Relaxed structures from a DFT study of CCHCH(O)CHC adsorbed on Ir(111)

They can include metastable forms and reference structures, such as a clean host or a free molecule. Learned potentials proposed many of the starting structures, and made any amorphous part.

A slab (C5H3Ir96O), relaxed in rev-vdW-DF2 with the first 64 atoms held:
105
Lattice="10.9144 0 0 -5.4572 9.4522 0 0 0 27.5" pbc="T T F"
Ir 1.364 0.788 6
Ir 4.093 0.788 6
Ir 6.822 0.788 6
Ir 9.55 0.788 6
Ir 0 3.151 6
Ir 2.729 3.151 6
Ir 5.457 3.151 6
Ir 8.186 3.151 6
Ir -1.364 5.514 6
Ir 1.364 5.514 6
Ir 4.093 5.514 6
Ir 6.822 5.514 6
Ir -2.729 7.877 6
Ir 0 7.877 6
Ir 2.729 7.877 6
Ir 5.457 7.877 6
Ir 0 0 8.228
Ir 2.729 0 8.228
Ir 5.457 0 8.228
Ir 8.186 0 8.228
Ir -1.364 2.363 8.228
Ir 1.364 2.363 8.228
Ir 4.093 2.363 8.228
Ir 6.822 2.363 8.228
Ir -2.729 4.726 8.228
Ir 0 4.726 8.228
Ir 2.729 4.726 8.228
Ir 5.457 4.726 8.228
Ir -4.093 7.089 8.228
Ir -1.364 7.089 8.228
Ir 1.364 7.089 8.228
Ir 4.093 7.089 8.228
Ir 0 1.575 10.456
Ir 2.729 1.575 10.456
Ir 5.457 1.575 10.456
Ir 8.186 1.575 10.456
Ir -1.364 3.938 10.456
Ir 1.364 3.938 10.456
Ir 4.093 3.938 10.456
Ir 6.822 3.938 10.456
Ir -2.729 6.301 10.456
Ir 0 6.301 10.456
Ir 2.729 6.301 10.456
Ir 5.457 6.301 10.456
Ir -4.093 8.665 10.456
Ir -1.364 8.665 10.456
Ir 1.364 8.665 10.456
Ir 4.093 8.665 10.456
Ir 1.364 0.788 12.684
Ir 4.093 0.788 12.684
Ir 6.822 0.788 12.684
Ir 9.55 0.788 12.684
Ir 0 3.151 12.684
Ir 2.729 3.151 12.684
Ir 5.457 3.151 12.684
Ir 8.186 3.151 12.684
Ir -1.364 5.514 12.684
Ir 1.364 5.514 12.684
Ir 4.093 5.514 12.684
Ir 6.822 5.514 12.684
Ir -2.729 7.877 12.684
Ir 0 7.877 12.684
Ir 2.729 7.877 12.684
Ir 5.457 7.877 12.684
Ir 2.743 0.001 14.879
Ir -1.36 2.362 14.879
Ir 1.379 2.354 14.916
Ir 4.094 2.351 14.908
Ir 6.806 2.362 14.892
Ir -2.725 4.725 14.888
Ir 0.007 4.74 14.914
Ir 2.74 4.723 14.896
Ir 5.459 4.752 14.946
Ir -4.077 7.093 14.913
Ir -1.347 7.097 14.875
Ir 1.364 7.081 14.902
Ir 4.122 7.069 14.95
Ir -5.454 9.446 14.883
Ir -0.016 9.431 14.917
Ir 2.722 9.434 14.897
Ir -0.04 1.593 17.062
Ir 5.493 1.578 17.077
Ir 8.186 1.565 17.077
Ir -1.356 3.883 17.062
Ir 1.383 3.935 17.094
Ir 4.087 3.922 17.093
Ir 6.834 3.894 17.071
Ir -2.744 6.216 17.055
Ir 2.721 6.284 17.102
Ir -4.174 8.682 17.056
Ir 1.398 8.67 17.083
Ir 4.066 8.676 17.075
Ir 2.724 1.608 17.219
Ir 0.044 6.26 17.218
Ir 5.491 6.305 17.275
Ir -1.318 8.671 17.256
C -1.396 7.028 18.422
C -2.779 9.422 18.419
C -2.492 6.507 19.182
O 5.981 6.59 19.238
C -3.778 8.739 19.183
C -3.736 7.277 19.643
H -2.333 5.573 19.731
H -4.5 9.347 19.738
H -3.785 7.248 20.75

A slab (C5H3Ir96O), relaxed in rev-vdW-DF2 with the first 64 atoms held:
105
Lattice="10.9144 0 0 -5.4572 9.4522 0 0 0 27.5" pbc="T T F"
Ir 1.364 0.788 6
Ir 4.093 0.788 6
Ir 6.822 0.788 6
Ir 9.55 0.788 6
Ir 0 3.151 6
Ir 2.729 3.151 6
Ir 5.457 3.151 6
Ir 8.186 3.151 6
Ir -1.364 5.514 6
Ir 1.364 5.514 6
Ir 4.093 5.514 6
Ir 6.822 5.514 6
Ir -2.729 7.877 6
Ir 0 7.877 6
Ir 2.729 7.877 6
Ir 5.457 7.877 6
Ir 0 0 8.228
Ir 2.729 0 8.228
Ir 5.457 0 8.228
Ir 8.186 0 8.228
Ir -1.364 2.363 8.228
Ir 1.364 2.363 8.228
Ir 4.093 2.363 8.228
Ir 6.822 2.363 8.228
Ir -2.729 4.726 8.228
Ir 0 4.726 8.228
Ir 2.729 4.726 8.228
Ir 5.457 4.726 8.228
Ir -4.093 7.089 8.228
Ir -1.364 7.089 8.228
Ir 1.364 7.089 8.228
Ir 4.093 7.089 8.228
Ir 0 1.575 10.456
Ir 2.729 1.575 10.456
Ir 5.457 1.575 10.456
Ir 8.186 1.575 10.456
Ir -1.364 3.938 10.456
Ir 1.364 3.938 10.456
Ir 4.093 3.938 10.456
Ir 6.822 3.938 10.456
Ir -2.729 6.301 10.456
Ir 0 6.301 10.456
Ir 2.729 6.301 10.456
Ir 5.457 6.301 10.456
Ir -4.093 8.665 10.456
Ir -1.364 8.665 10.456
Ir 1.364 8.665 10.456
Ir 4.093 8.665 10.456
Ir 1.364 0.788 12.684
Ir 4.093 0.788 12.684
Ir 6.822 0.788 12.684
Ir 9.55 0.788 12.684
Ir 0 3.151 12.684
Ir 2.729 3.151 12.684
Ir 5.457 3.151 12.684
Ir 8.186 3.151 12.684
Ir -1.364 5.514 12.684
Ir 1.364 5.514 12.684
Ir 4.093 5.514 12.684
Ir 6.822 5.514 12.684
Ir -2.729 7.877 12.684
Ir 0 7.877 12.684
Ir 2.729 7.877 12.684
Ir 5.457 7.877 12.684
Ir 0.009 0.027 14.924
Ir 2.745 0.005 14.911
Ir 5.474 0.015 14.927
Ir -1.357 2.362 14.9
Ir 4.108 2.361 14.906
Ir 6.812 2.367 14.881
Ir 0.012 4.729 14.87
Ir 2.725 4.71 14.893
Ir 5.449 4.713 14.888
Ir 8.165 4.728 14.896
Ir -4.092 7.093 14.885
Ir -1.346 7.081 14.918
Ir 1.363 7.074 14.899
Ir 4.093 7.084 14.895
Ir 2.731 9.448 14.897
Ir 1.352 2.362 14.962
Ir -1.419 3.961 17.013
Ir 8.261 1.498 17.074
Ir 2.806 1.554 17.101
Ir 4.068 3.946 17.084
Ir -2.762 6.344 17.064
Ir 2.771 6.298 17.081
Ir 5.474 6.285 17.08
Ir 1.376 8.6 17.078
Ir 4.111 8.608 17.067
Ir -4.074 8.651 17.081
Ir -1.329 8.666 17.099
Ir 0.037 1.524 17.195
Ir 1.419 3.9 17.193
Ir 6.82 3.989 17.165
Ir 0.009 6.297 17.229
Ir 5.512 1.573 17.265
C 7.062 2.472 18.433
C -0.026 4.587 18.407
C -1.152 4.024 19.127
O -0.302 1.729 19.165
C 8.181 1.944 19.19
C -1.334 2.578 19.603
H -1.798 4.741 19.649
H 7.977 1.052 19.797
H -1.286 2.556 20.712

A slab (C5H3Ir96O), relaxed in rev-vdW-DF2 with the first 64 atoms held:
105
Lattice="10.9144 0 0 -5.4572 9.4522 0 0 0 27.5" pbc="T T F"
Ir 1.364 0.788 6
Ir 4.093 0.788 6
Ir 6.822 0.788 6
Ir 9.55 0.788 6
Ir 0 3.151 6
Ir 2.729 3.151 6
Ir 5.457 3.151 6
Ir 8.186 3.151 6
Ir -1.364 5.514 6
Ir 1.364 5.514 6
Ir 4.093 5.514 6
Ir 6.822 5.514 6
Ir -2.729 7.877 6
Ir 0 7.877 6
Ir 2.729 7.877 6
Ir 5.457 7.877 6
Ir 0 0 8.228
Ir 2.729 0 8.228
Ir 5.457 0 8.228
Ir 8.186 0 8.228
Ir -1.364 2.363 8.228
Ir 1.364 2.363 8.228
Ir 4.093 2.363 8.228
Ir 6.822 2.363 8.228
Ir -2.729 4.726 8.228
Ir 0 4.726 8.228
Ir 2.729 4.726 8.228
Ir 5.457 4.726 8.228
Ir -4.093 7.089 8.228
Ir -1.364 7.089 8.228
Ir 1.364 7.089 8.228
Ir 4.093 7.089 8.228
Ir 0 1.575 10.456
Ir 2.729 1.575 10.456
Ir 5.457 1.575 10.456
Ir 8.186 1.575 10.456
Ir -1.364 3.938 10.456
Ir 1.364 3.938 10.456
Ir 4.093 3.938 10.456
Ir 6.822 3.938 10.456
Ir -2.729 6.301 10.456
Ir 0 6.301 10.456
Ir 2.729 6.301 10.456
Ir 5.457 6.301 10.456
Ir -4.093 8.665 10.456
Ir -1.364 8.665 10.456
Ir 1.364 8.665 10.456
Ir 4.093 8.665 10.456
Ir 1.364 0.788 12.684
Ir 4.093 0.788 12.684
Ir 6.822 0.788 12.684
Ir 9.55 0.788 12.684
Ir 0 3.151 12.684
Ir 2.729 3.151 12.684
Ir 5.457 3.151 12.684
Ir 8.186 3.151 12.684
Ir -1.364 5.514 12.684
Ir 1.364 5.514 12.684
Ir 4.093 5.514 12.684
Ir 6.822 5.514 12.684
Ir -2.729 7.877 12.684
Ir 0 7.877 12.684
Ir 2.729 7.877 12.684
Ir 5.457 7.877 12.684
Ir 0.004 -0.001 14.906
Ir 4.096 2.348 14.899
Ir 1.359 2.353 14.903
Ir 6.833 2.351 14.903
Ir -2.709 4.713 14.922
Ir -0.008 4.71 14.919
Ir 2.726 4.726 14.889
Ir 5.468 4.728 14.89
Ir -4.091 7.101 14.886
Ir -1.358 7.087 14.882
Ir 1.371 7.098 14.884
Ir 4.095 7.099 14.888
Ir -2.725 9.438 14.912
Ir -0.001 9.436 14.914
Ir 2.729 9.448 14.904
Ir -1.358 2.382 14.955
Ir 0.023 1.55 17.096
Ir 2.738 1.608 17.085
Ir 5.459 1.603 17.08
Ir 8.178 1.552 17.09
Ir 1.397 3.912 17.071
Ir 4.109 3.927 17.076
Ir 6.816 3.911 17.071
Ir -2.788 6.243 17.073
Ir 0.085 6.239 17.074
Ir 2.784 6.282 17.069
Ir 5.422 6.289 17.064
Ir 4.102 8.658 17.082
Ir -1.355 3.993 17.25
Ir -4.096 8.678 17.224
Ir 1.392 8.672 17.223
Ir -1.357 8.71 17.309
C -2.744 7.826 18.467
C 0.027 7.828 18.464
O -1.35 4.528 19.232
C -2.647 6.603 19.199
C -0.064 6.607 19.2
C -1.354 5.903 19.65
H -3.533 6.266 19.748
H 0.823 6.275 19.751
H -1.354 5.841 20.757
